Relaxed structures from a DFT study of Ru on Mo's site at the stacking fault on (110) in MoSi2 (I4/mmm)

They can include metastable forms and reference structures, such as a clean host or a free molecule. Learned potentials proposed many of the starting structures, and made any amorphous part.

A guest at one site (Mo43RuSi88), relaxed in r2SCAN:
132
Lattice="9.035 0 0 4.4965 7.8366 0 -2.2587 0 24.8242" pbc="T T T"
Si 1.114 0.645 1.173
Si 5.632 0.645 1.174
Mo 3.383 1.959 1.183
Mo 7.901 1.959 1.183
Si 5.652 3.273 1.174
Si 10.169 3.273 1.174
Si 3.362 4.563 1.174
Si 7.88 4.563 1.174
Mo 5.632 5.877 1.183
Mo 10.149 5.877 1.183
Si 7.901 7.191 1.174
Si 12.418 7.191 1.174
Si 2.27 1.315 3.436
Si 6.787 1.314 3.438
Si 4.496 2.603 3.436
Si 9.014 2.604 3.437
Si 4.517 5.232 3.436
Si 9.035 5.232 3.437
Si 6.745 6.522 3.436
Si 11.263 6.522 3.437
Mo 0.001 0 3.453
Mo 2.248 3.919 3.454
Mo 6.765 3.918 3.453
Mo 9.015 7.835 3.454
Si 1.111 0.644 5.698
Si 5.63 0.644 5.698
Mo 3.383 1.959 5.726
Mo 7.9 1.959 5.724
Si 5.655 3.274 5.698
Si 10.171 3.274 5.698
Si 3.362 4.564 5.696
Si 7.877 4.561 5.698
Mo 5.631 5.877 5.721
Mo 10.148 5.877 5.73
Si 7.901 7.191 5.696
Si 12.421 7.194 5.698
Mo 0.014 0.013 7.999
Mo 4.513 0.008 8.006
Si 2.271 1.316 7.956
Si 6.785 1.311 7.967
Si 4.495 2.603 7.955
Si 9.016 2.607 7.966
Mo 2.254 3.911 8.006
Mo 6.753 3.907 7.999
Si 4.518 5.232 7.961
Si 9.032 5.228 7.963
Si 6.745 6.523 7.96
Si 11.266 6.527 7.963
Si 1.133 0.637 10.223
Si 5.684 0.631 10.212
Ru 3.383 1.96 10.199
Mo 7.901 1.96 10.233
Si 1.081 3.288 10.212
Si 5.632 3.282 10.224
Si 3.392 4.579 10.198
Si 7.904 4.567 10.216
Mo 5.631 5.878 10.215
Mo 10.149 5.878 10.219
Si 3.358 7.188 10.216
Si 7.871 7.177 10.198
Si 7.93 0.638 12.434
Si 3.394 0.664 12.447
Mo 1.149 1.95 12.399
Mo 5.616 1.969 12.399
Si 3.371 3.255 12.447
Si 7.87 3.281 12.434
Si 5.644 4.569 12.436
Si 10.176 4.56 12.43
Mo 3.373 5.857 12.413
Mo 7.888 5.898 12.413
Si 5.617 7.187 12.436
Si 10.121 7.196 12.43
Mo 6.776 0.003 14.646
Mo 9.023 3.915 14.646
Mo 2.255 0.001 14.662
Si 0.011 1.312 14.682
Si 4.528 1.312 14.689
Si 2.237 2.606 14.688
Si 6.753 2.607 14.682
Mo 4.509 3.918 14.662
Si 2.26 5.228 14.681
Si 6.776 5.233 14.683
Si 4.485 6.522 14.682
Si 9.001 6.527 14.681
Si -1.147 0.644 16.948
Si 3.37 0.643 16.95
Mo 1.123 1.961 16.928
Mo 5.643 1.957 16.928
Si 3.395 3.275 16.95
Si 7.913 3.275 16.948
Si 1.101 4.562 16.948
Si 5.619 4.563 16.949
Mo 3.371 5.879 16.927
Mo 7.891 5.876 16.927
Si 5.643 7.193 16.949
Si 10.161 7.193 16.948
Mo 2.259 0 19.198
Mo 6.776 0 19.199
Si 0.011 1.315 19.211
Si 4.529 1.314 19.21
Si 2.237 2.604 19.21
Si 6.755 2.604 19.211
Mo 4.507 3.919 19.198
Mo 9.024 3.919 19.199
Si 2.259 5.233 19.21
Si 6.777 5.233 19.211
Si 4.485 6.522 19.211
Si 9.003 6.522 19.21
Si -1.145 0.645 21.473
Si 3.373 0.645 21.474
Mo 1.124 1.959 21.468
Mo 5.641 1.959 21.469
Si 3.393 3.273 21.474
Si 7.91 3.273 21.474
Si 1.103 4.563 21.473
Si 5.621 4.563 21.474
Mo 3.372 5.877 21.469
Mo 7.89 5.878 21.469
Si 5.641 7.191 21.474
Si 10.159 7.191 21.474
Mo 2.259 0 23.738
Mo 6.776 0 23.738
Si 0.01 1.314 23.736
Si 4.528 1.314 23.736
Si 2.238 2.604 23.736
Si 6.756 2.604 23.736
Mo 4.507 3.918 23.738
Mo 9.025 3.918 23.738
Si 2.259 5.232 23.736
Si 6.776 5.232 23.736
Si 4.486 6.522 23.736
Si 9.004 6.522 23.736

A guest at one site (Mo43RuSi88), relaxed in r2SCAN:
132
Lattice="9.035 0 0 4.4965 7.8366 0 -2.2587 0 24.8242" pbc="T T T"
Si 1.113 0.644 1.172
Si 5.632 0.645 1.174
Mo 3.383 1.959 1.183
Mo 7.9 1.96 1.183
Si 5.651 3.273 1.173
Si 10.169 3.273 1.174
Si 3.363 4.564 1.174
Si 7.88 4.564 1.173
Mo 5.632 5.876 1.183
Mo 10.149 5.877 1.183
Si 7.899 7.191 1.174
Si 12.419 7.192 1.172
Mo 4.518 0 3.448
Si 2.272 1.316 3.432
Si 6.785 1.314 3.434
Si 4.496 2.603 3.436
Si 9.015 2.605 3.433
Mo 2.248 3.918 3.448
Si 4.517 5.231 3.434
Si 9.035 5.233 3.436
Si 6.746 6.522 3.433
Si 11.26 6.521 3.432
Mo 0 0 3.453
Mo 6.766 3.918 3.457
Si 1.119 0.648 5.681
Si 5.634 0.643 5.696
Mo 7.908 1.947 5.728
Mo 3.377 1.954 5.717
Si 5.652 3.273 5.697
Si 10.17 3.27 5.697
Si 3.362 4.567 5.697
Si 7.879 4.563 5.697
Mo 5.623 5.889 5.728
Mo 10.154 5.882 5.717
Si 7.897 7.194 5.696
Si 12.412 7.188 5.681
Ru 0.001 0 7.941
Mo 4.518 0 7.979
Si 2.277 1.316 7.961
Si 6.782 1.318 7.961
Si 4.496 2.608 7.964
Si 9.013 2.618 7.959
Mo 2.249 3.918 7.971
Mo 6.766 3.918 7.98
Si 4.519 5.219 7.96
Si 9.036 5.228 7.965
Si 6.75 6.519 7.961
Si 11.255 6.521 7.961
Si 1.128 0.648 10.232
Si 5.67 0.644 10.212
Mo 7.918 1.944 10.197
Mo 3.371 1.955 10.209
Si 1.109 3.265 10.214
Si 5.614 3.276 10.215
Si 3.387 4.572 10.214
Si 7.918 4.561 10.215
Mo 5.614 5.893 10.197
Mo 10.161 5.882 10.209
Si 3.368 7.189 10.233
Si 7.862 7.193 10.212
Si 3.401 0.647 12.433
Si 7.921 0.649 12.443
Mo 1.122 1.963 12.43
Mo 5.643 1.961 12.415
Si 3.362 3.272 12.436
Si 7.881 3.268 12.434
Si 5.65 4.569 12.434
Si 10.169 4.565 12.436
Mo 3.373 5.874 12.43
Mo 7.887 5.876 12.414
Si 5.61 7.188 12.443
Si 10.13 7.19 12.434
Mo 2.26 0 14.667
Mo 6.773 0 14.667
Si 0.012 1.312 14.689
Si 4.529 1.313 14.684
Si 2.237 2.608 14.686
Si 6.752 2.607 14.684
Mo 4.507 3.918 14.668
Mo 9.023 3.919 14.668
Si 2.259 5.229 14.686
Si 6.779 5.23 14.684
Si 4.484 6.524 14.689
Si 9.002 6.524 14.683
Si -1.147 0.644 16.95
Si 3.371 0.644 16.949
Mo 1.125 1.959 16.937
Mo 5.642 1.959 16.937
Si 3.396 3.274 16.949
Si 7.912 3.275 16.949
Si 1.101 4.562 16.949
Si 5.619 4.562 16.949
Mo 3.372 5.878 16.937
Mo 7.889 5.878 16.937
Si 5.644 7.193 16.95
Si 10.16 7.193 16.949
Mo 2.259 0 19.206
Mo 6.776 0 19.205
Si 0.011 1.314 19.211
Si 4.529 1.315 19.211
Si 2.238 2.604 19.211
Si 6.755 2.604 19.211
Mo 4.507 3.919 19.205
Mo 9.025 3.918 19.205
Si 2.259 5.233 19.211
Si 6.777 5.233 19.211
Si 4.486 6.522 19.211
Si 9.003 6.522 19.211
Si -1.145 0.645 21.473
Si 3.373 0.645 21.474
Mo 1.124 1.959 21.473
Mo 5.642 1.959 21.472
Si 3.393 3.273 21.474
Si 7.91 3.273 21.474
Si 1.104 4.564 21.474
Si 5.621 4.564 21.474
Mo 3.372 5.878 21.473
Mo 7.89 5.877 21.473
Si 5.641 7.191 21.474
Si 10.159 7.191 21.473
Mo 2.259 0 23.739
Mo 6.776 0 23.739
Si 0.01 1.314 23.735
Si 4.528 1.314 23.736
Si 2.238 2.604 23.736
Si 6.755 2.604 23.736
Mo 4.507 3.918 23.74
Mo 9.024 3.918 23.739
Si 2.259 5.232 23.736
Si 6.776 5.232 23.736
Si 4.486 6.522 23.736
Si 9.004 6.522 23.735

A guest at one site (Mo43RuSi88), relaxed in r2SCAN:
132
Lattice="9.035 0 0 4.4965 7.8366 0 -2.2587 0 24.8242" pbc="T T T"
Si 1.112 0.644 1.17
Si 5.633 0.646 1.172
Mo 3.383 1.959 1.19
Mo 7.9 1.959 1.184
Si 5.654 3.275 1.17
Si 10.168 3.273 1.172
Si 3.363 4.565 1.172
Si 7.88 4.563 1.174
Mo 5.631 5.877 1.184
Mo 10.149 5.878 1.192
Si 7.899 7.19 1.172
Si 12.418 7.191 1.174
Si 2.263 1.311 3.422
Si 6.782 1.315 3.437
Si 4.502 2.607 3.422
Si 9.018 2.603 3.437
Si 4.516 5.228 3.437
Si 9.034 5.232 3.435
Si 6.746 6.527 3.437
Si 11.264 6.523 3.435
Mo 0.007 0.004 3.453
Mo 4.509 0.014 3.464
Mo 2.257 3.904 3.464
Mo 6.759 3.914 3.453
Si 1.102 0.638 5.7
Si 5.637 0.635 5.699
Ru 3.383 1.959 5.704
Mo 7.9 1.959 5.707
Si 5.664 3.28 5.7
Si 10.163 3.283 5.699
Si 3.357 4.575 5.699
Si 7.879 4.563 5.7
Mo 5.631 5.878 5.706
Mo 10.149 5.877 5.708
Si 7.906 7.18 5.699
Si 12.418 7.192 5.7
Mo 0.008 0.005 7.962
Mo 4.51 0.012 7.954
Si 2.267 1.31 7.976
Si 6.783 1.312 7.964
Si 4.5 2.608 7.976
Si 9.019 2.606 7.963
Mo 2.257 3.907 7.954
Mo 6.759 3.914 7.962
Si 4.516 5.225 7.964
Si 9.033 5.228 7.963
Si 6.747 6.53 7.964
Si 11.265 6.527 7.963
Si 1.14 0.646 10.219
Si 5.66 0.647 10.216
Mo 3.383 1.959 10.208
Mo 7.901 1.959 10.21
Si 1.106 3.271 10.217
Si 5.626 3.272 10.219
Si 3.39 4.567 10.216
Si 7.907 4.565 10.215
Mo 5.632 5.878 10.21
Mo 10.149 5.877 10.2
Si 3.355 7.19 10.215
Si 7.872 7.188 10.216
Si 3.403 0.647 12.434
Si 7.919 0.648 12.433
Mo 1.124 1.96 12.424
Mo 5.641 1.958 12.424
Si 3.363 3.271 12.433
Si 7.881 3.27 12.433
Si 5.651 4.566 12.433
Si 10.167 4.568 12.433
Mo 3.37 5.878 12.424
Mo 7.891 5.877 12.424
Si 5.611 7.189 12.433
Si 10.129 7.187 12.433
Mo 2.258 0 14.667
Mo 6.776 0 14.668
Si 0.012 1.312 14.684
Si 4.53 1.311 14.684
Si 2.236 2.607 14.684
Si 6.753 2.606 14.683
Mo 4.507 3.918 14.667
Mo 9.024 3.918 14.668
Si 2.26 5.23 14.684
Si 6.778 5.23 14.684
Si 4.483 6.525 14.684
Si 9.001 6.524 14.684
Si -1.147 0.644 16.947
Si 3.37 0.644 16.947
Mo 1.124 1.959 16.938
Mo 5.642 1.959 16.939
Si 3.395 3.274 16.947
Si 7.913 3.274 16.947
Si 1.101 4.562 16.947
Si 5.619 4.562 16.947
Mo 3.372 5.877 16.939
Mo 7.89 5.877 16.938
Si 5.643 7.193 16.948
Si 10.161 7.193 16.947
Mo 2.259 0 19.207
Mo 6.776 0 19.207
Si 0.011 1.315 19.21
Si 4.528 1.315 19.21
Si 2.237 2.604 19.21
Si 6.755 2.604 19.21
Mo 4.507 3.919 19.207
Mo 9.025 3.918 19.207
Si 2.259 5.233 19.21
Si 6.777 5.233 19.211
Si 4.486 6.522 19.21
Si 9.003 6.522 19.21
Si -1.145 0.645 21.472
Si 3.373 0.645 21.473
Mo 1.124 1.959 21.475
Mo 5.641 1.959 21.475
Si 3.393 3.273 21.473
Si 7.91 3.274 21.473
Si 1.103 4.564 21.473
Si 5.621 4.564 21.473
Mo 3.372 5.878 21.475
Mo 7.89 5.878 21.475
Si 5.641 7.191 21.473
Si 10.158 7.191 21.473
Mo 6.776 0 23.743
Si 0.011 1.315 23.735
Si 4.527 1.314 23.736
Si 2.237 2.604 23.734
Si 6.756 2.605 23.736
Mo 4.506 3.918 23.743
Mo 9.024 3.92 23.743
Si 2.258 5.232 23.736
Si 6.776 5.232 23.736
Si 4.487 6.523 23.736
Si 9.004 6.523 23.735
Mo 6.756 7.836 23.743

A guest at one site (Mo43RuSi88), relaxed in r2SCAN:
132
Lattice="9.035 0 0 4.4965 7.8366 0 -2.2587 0 24.8242" pbc="T T T"
Si 1.105 0.64 1.174
Si 5.642 0.636 1.174
Ru 3.383 1.959 1.176
Mo 7.9 1.959 1.176
Si 5.661 3.279 1.174
Si 10.159 3.282 1.174
Si 3.359 4.577 1.174
Si 7.881 4.564 1.174
Mo 5.631 5.878 1.176
Mo 10.149 5.878 1.176
Si 7.903 7.178 1.174
Si 12.416 7.191 1.174
Mo 0.007 0.004 3.428
Mo 4.509 0.015 3.418
Si 6.782 1.315 3.438
Si 9.018 2.603 3.438
Mo 2.257 3.903 3.419
Mo 6.758 3.914 3.428
Si 4.516 5.228 3.438
Si 9.034 5.232 3.439
Si 6.746 6.527 3.438
Si 11.263 6.523 3.439
Si 2.265 1.312 3.452
Si 4.501 2.607 3.452
Si 1.11 0.643 5.705
Si 5.63 0.644 5.702
Mo 3.383 1.959 5.694
Mo 7.9 1.959 5.698
Si 5.656 3.276 5.705
Si 10.17 3.274 5.702
Si 3.361 4.563 5.702
Si 7.878 4.562 5.701
Mo 5.631 5.878 5.699
Mo 10.148 5.878 5.69
Si 7.902 7.192 5.702
Si 12.42 7.193 5.701
Mo 0.001 0 7.967
Si 2.273 1.312 7.965
Si 6.788 1.311 7.964
Si 4.494 2.606 7.965
Si 9.013 2.607 7.964
Mo 2.248 3.919 7.967
Mo 6.766 3.918 7.967
Si 4.519 5.23 7.964
Si 9.037 5.23 7.964
Si 6.744 6.525 7.964
Si 11.261 6.525 7.964
Mo 9.015 7.836 7.967
Si 1.143 0.647 10.216
Si 5.66 0.647 10.215
Mo 3.383 1.959 10.214
Mo 7.901 1.959 10.213
Si 1.106 3.271 10.215
Si 5.623 3.271 10.216
Si 3.391 4.566 10.215
Si 7.909 4.566 10.215
Mo 5.632 5.878 10.213
Mo 10.149 5.877 10.214
Si 3.354 7.189 10.215
Si 7.872 7.189 10.215
Si 3.402 0.647 12.433
Si 7.919 0.648 12.432
Mo 1.124 1.959 12.428
Mo 5.641 1.959 12.429
Si 3.363 3.27 12.432
Si 7.881 3.271 12.432
Si 5.65 4.566 12.432
Si 10.167 4.566 12.433
Mo 3.372 5.877 12.429
Mo 7.889 5.877 12.429
Si 5.612 7.189 12.432
Si 10.129 7.189 12.432
Mo 2.258 0 14.673
Mo 6.776 0 14.673
Si 0.012 1.312 14.683
Si 4.53 1.312 14.683
Si 2.235 2.606 14.683
Si 6.753 2.607 14.683
Mo 4.507 3.918 14.673
Mo 9.024 3.918 14.673
Si 2.26 5.23 14.683
Si 6.778 5.23 14.684
Si 4.484 6.525 14.683
Si 9.001 6.525 14.684
Si -1.147 0.644 16.946
Si 3.37 0.643 16.947
Mo 1.124 1.959 16.944
Mo 5.642 1.959 16.944
Si 3.395 3.275 16.946
Si 7.913 3.275 16.947
Si 1.101 4.562 16.947
Si 5.619 4.562 16.947
Mo 3.372 5.877 16.944
Mo 7.89 5.877 16.944
Si 5.644 7.193 16.947
Si 10.161 7.193 16.947
Mo 6.777 0 19.214
Si 0.012 1.315 19.209
Si 4.528 1.314 19.21
Si 2.236 2.603 19.209
Si 6.755 2.604 19.21
Mo 4.507 3.918 19.214
Mo 9.024 3.92 19.214
Si 2.259 5.233 19.21
Si 6.777 5.233 19.209
Si 4.486 6.523 19.21
Si 9.003 6.522 19.209
Mo 6.756 7.836 19.214
Si -1.147 0.644 21.469
Si 3.374 0.645 21.471
Mo 1.124 1.959 21.485
Mo 5.641 1.959 21.48
Si 3.395 3.275 21.469
Si 7.909 3.273 21.471
Si 1.104 4.564 21.471
Si 5.621 4.563 21.472
Mo 3.372 5.878 21.48
Mo 7.89 5.877 21.488
Si 5.64 7.191 21.471
Si 10.159 7.192 21.472
Mo 6.783 0.004 23.748
Si 0.005 1.311 23.721
Si 4.523 1.314 23.735
Si 2.243 2.607 23.721
Si 6.76 2.604 23.735
Mo 4.5 3.914 23.748
Si 2.256 5.228 23.735
Si 6.775 5.232 23.734
Si 4.488 6.527 23.735
Si 9.005 6.523 23.734
Mo 2.25 0.015 23.759
Mo 9.033 3.903 23.759

A guest at one site (Mo43RuSi88), relaxed in r2SCAN:
132
Lattice="9.035 0 0 4.4965 7.8366 0 -2.2587 0 24.8242" pbc="T T T"
Si 1.119 0.645 1.175
Si 5.637 0.648 1.189
Mo 3.392 1.944 1.153
Mo 7.893 1.955 1.163
Si 5.65 3.269 1.175
Si 10.168 3.272 1.176
Si 3.364 4.564 1.176
Si 7.882 4.568 1.175
Mo 5.638 5.882 1.163
Mo 10.14 5.893 1.153
Si 7.895 7.188 1.189
Si 12.413 7.192 1.175
Mo 0 0 3.433
Mo 4.517 0 3.428
Si 2.269 1.314 3.439
Si 6.789 1.316 3.442
Si 4.497 2.605 3.439
Si 9.013 2.604 3.438
Mo 2.248 3.918 3.424
Mo 6.766 3.918 3.433
Si 4.518 5.233 3.438
Si 9.035 5.232 3.439
Si 6.742 6.521 3.442
Si 11.263 6.522 3.439
Si 1.112 0.644 5.701
Si 5.628 0.643 5.702
Mo 3.382 1.96 5.7
Mo 7.9 1.959 5.699
Si 5.654 3.274 5.701
Si 10.171 3.275 5.701
Si 3.36 4.562 5.701
Si 7.878 4.562 5.701
Mo 5.631 5.878 5.699
Mo 10.149 5.876 5.699
Si 7.904 7.194 5.702
Si 12.419 7.193 5.701
Mo 0 0 7.971
Mo 4.518 0 7.972
Si 2.272 1.312 7.964
Si 6.789 1.312 7.965
Si 4.494 2.607 7.964
Si 9.013 2.607 7.964
Mo 2.249 3.919 7.971
Mo 6.766 3.919 7.971
Si 4.519 5.23 7.964
Si 9.038 5.23 7.964
Si 6.743 6.525 7.964
Si 11.26 6.525 7.964
Si 1.143 0.648 10.215
Si 5.66 0.647 10.215
Mo 3.383 1.959 10.216
Mo 7.901 1.96 10.216
Si 1.106 3.271 10.215
Si 5.623 3.271 10.215
Si 3.391 4.566 10.215
Si 7.909 4.566 10.215
Mo 5.631 5.878 10.216
Mo 10.149 5.878 10.216
Si 3.353 7.189 10.215
Si 7.871 7.189 10.215
Si 3.401 0.647 12.432
Si 7.919 0.648 12.432
Mo 1.124 1.959 12.431
Mo 5.641 1.959 12.432
Si 3.363 3.271 12.432
Si 7.882 3.271 12.433
Si 5.65 4.566 12.432
Si 10.167 4.566 12.432
Mo 3.372 5.877 12.432
Mo 7.89 5.878 12.431
Si 5.612 7.189 12.432
Si 10.129 7.189 12.432
Mo 2.258 0 14.676
Mo 6.776 0 14.676
Si 0.012 1.312 14.683
Si 4.53 1.312 14.683
Si 2.235 2.606 14.683
Si 6.753 2.607 14.683
Mo 4.507 3.918 14.676
Mo 9.024 3.918 14.676
Si 2.26 5.23 14.683
Si 6.778 5.23 14.683
Si 4.484 6.525 14.682
Si 9.001 6.524 14.683
Si -1.147 0.644 16.946
Si 3.369 0.643 16.945
Mo 1.123 1.96 16.948
Mo 5.641 1.959 16.948
Si 3.395 3.274 16.946
Si 7.913 3.274 16.946
Si 1.101 4.562 16.946
Si 5.619 4.562 16.946
Mo 3.373 5.878 16.948
Mo 7.891 5.876 16.948
Si 5.645 7.194 16.946
Si 10.16 7.193 16.947
Mo 2.259 0 19.22
Mo 6.776 0 19.215
Si 0.01 1.314 19.208
Si 4.531 1.316 19.205
Si 2.238 2.605 19.208
Si 6.755 2.604 19.209
Mo 4.507 3.918 19.215
Mo 9.025 3.918 19.223
Si 2.259 5.233 19.209
Si 6.776 5.232 19.208
Si 4.483 6.521 19.205
Si 9.004 6.522 19.208
Si -1.14 0.645 21.472
Si 3.378 0.648 21.458
Mo 1.133 1.944 21.494
Mo 5.634 1.955 21.484
Si 3.391 3.269 21.472
Si 7.909 3.272 21.472
Si 1.105 4.564 21.471
Si 5.623 4.568 21.472
Mo 3.379 5.882 21.484
Mo 7.881 5.892 21.494
Si 5.636 7.188 21.458
Si 10.154 7.192 21.472
Ru 2.259 0 23.736
Mo 6.776 0 23.736
Si 0 1.323 23.736
Si 4.537 1.319 23.736
Si 2.235 2.618 23.736
Si 6.757 2.605 23.736
Mo 4.507 3.918 23.736
Mo 9.024 3.918 23.736
Si 2.257 5.232 23.736
Si 6.779 5.219 23.736
Si 4.477 6.517 23.736
Si 9.014 6.513 23.735
